Relaxed structures from a DFT study of S substituting for Mo at the coincidence interface of tetragonal MoSi2(110) with Ti-terminated TiN(111)

They can include metastable forms and reference structures, such as a clean host or a free molecule. Learned potentials proposed many of the starting structures, and made any amorphous part.

A slab (Mo23N27SSi48Ti36, net moment 5.3 μB), relaxed in r2SCAN with the first 30 atoms held:
135
Lattice="9.0347 0 0 4.4959 7.8367 0 0 0 33.79" pbc="T T F"
N 1.582 0.814 12.535
N 4.575 0.823 12.461
N 7.62 0.825 12.458
N 3.077 3.426 12.525
N 6.094 3.425 12.522
N 9.102 3.429 12.535
N 4.577 6.044 12.522
N 7.598 6.045 12.522
N 10.599 6.021 12.461
Ti 10.594 7.78 13.434
Ti 4.599 2.537 13.63
Ti 3.063 5.188 13.63
Ti 7.581 2.528 13.669
Ti 6.103 5.179 13.734
Ti 9.111 5.2 13.676
Ti 4.539 7.78 13.669
Ti 7.618 7.778 13.676
Ti 1.567 2.552 13.761
Si 3.794 1.313 15.881
Si 8.425 1.291 15.889
Si 6.064 2.585 15.906
Si 10.635 5.1 15.881
Si 3.833 6.436 15.906
Si 8.305 6.454 15.917
Mo 3.84 3.868 16.049
Mo 8.342 3.867 16.03
Mo 6.08 7.774 16.03
Mo 10.596 7.781 15.954
Si 1.594 2.567 16.229
Si 6.069 5.159 16.208
Ti 1.579 2.559 6.502
Ti 4.592 2.562 6.504
Ti 7.602 2.563 6.504
Ti 3.082 5.171 6.504
Ti 6.09 5.171 6.505
Ti 9.099 5.169 6.504
Ti 4.58 7.781 6.504
Ti 7.586 7.782 6.504
Ti 10.6 7.783 6.504
N 3.084 1.689 7.61
N 6.099 1.69 7.607
N 9.113 1.689 7.611
N 4.585 4.3 7.613
N 7.597 4.3 7.613
N 10.608 4.297 7.61
N 6.084 6.912 7.613
N 9.093 6.911 7.607
N 12.109 6.912 7.607
Ti 1.583 0.816 8.828
Ti 4.592 0.818 8.804
Ti 7.609 0.818 8.805
Ti 3.081 3.429 8.823
Ti 6.093 3.43 8.821
Ti 9.104 3.43 8.828
Ti 4.581 6.041 8.821
Ti 7.59 6.04 8.822
Ti 10.603 6.038 8.804
N 10.598 7.782 10.045
N 1.576 2.557 10.075
N 4.58 2.565 10.066
N 7.611 2.565 10.068
N 3.077 5.159 10.066
N 6.091 5.172 10.086
N 9.097 5.159 10.066
N 4.586 7.787 10.068
N 7.576 7.786 10.066
Ti 3.087 1.688 11.317
Ti 6.101 1.704 11.27
Ti 9.103 1.684 11.323
Ti 4.594 4.305 11.335
Ti 10.609 4.3 11.317
Ti 9.075 6.9 11.271
Ti 12.122 6.907 11.27
Ti 7.588 4.3 11.351
Ti 6.08 6.905 11.351
Si 2.709 0.593 18.235
Si 7.217 0.591 18.184
Mo 4.967 1.897 18.226
Si 7.224 3.209 18.236
Si 9.472 4.516 18.234
Mo 11.727 5.826 18.226
Si 4.953 7.131 18.236
Si 9.48 7.134 18.186
Mo 9.466 1.895 18.266
Si 2.728 3.224 18.307
Si 4.938 4.503 18.296
Mo 7.23 5.83 18.265
Si 3.854 1.25 20.502
Si 8.357 1.25 20.519
Si 1.559 2.545 20.526
Si 6.081 2.541 20.501
Mo 3.832 3.864 20.523
Mo 8.351 3.858 20.508
Si 6.105 5.18 20.528
Si 10.614 5.182 20.5
Si 3.808 6.472 20.498
Si 8.335 6.472 20.523
Mo 6.076 7.785 20.505
Mo 10.595 7.778 20.503
Si 2.702 0.587 22.775
Si 7.209 0.582 22.764
Mo 4.965 1.898 22.767
Mo 9.484 1.891 22.784
Si 2.719 3.213 22.779
Si 7.222 3.218 22.759
Si 4.963 4.516 22.803
Si 9.468 4.519 22.76
Mo 7.211 5.832 22.76
Mo 11.734 5.826 22.769
Si 4.966 7.129 22.767
Si 9.471 7.131 22.794
Si 8.336 1.269 25.046
Si 6.078 2.542 25.024
Si 1.555 2.57 25.044
Mo 3.853 3.865 25.03
Mo 8.352 3.861 24.961
Si 10.629 5.17 25.036
Si 3.827 6.468 25.029
Si 3.842 1.252 25.072
Si 6.141 5.196 25.136
Si 8.295 6.443 25.109
Mo 6.084 7.782 25.052
Mo 10.553 7.766 25.061
Mo 4.906 1.933 27.219
Mo 9.385 2.003 27.174
Si 7.148 3.337 27.182
Si 9.411 4.514 27.239
Mo 11.825 5.862 27.183
Si 7.143 0.632 27.335
Si 2.483 0.811 27.26
Si 2.7 3.299 27.317
Si 4.95 4.461 27.296
Si 9.615 6.892 27.314
Si 4.822 7.322 27.267
S 3.943 0.166 28.768
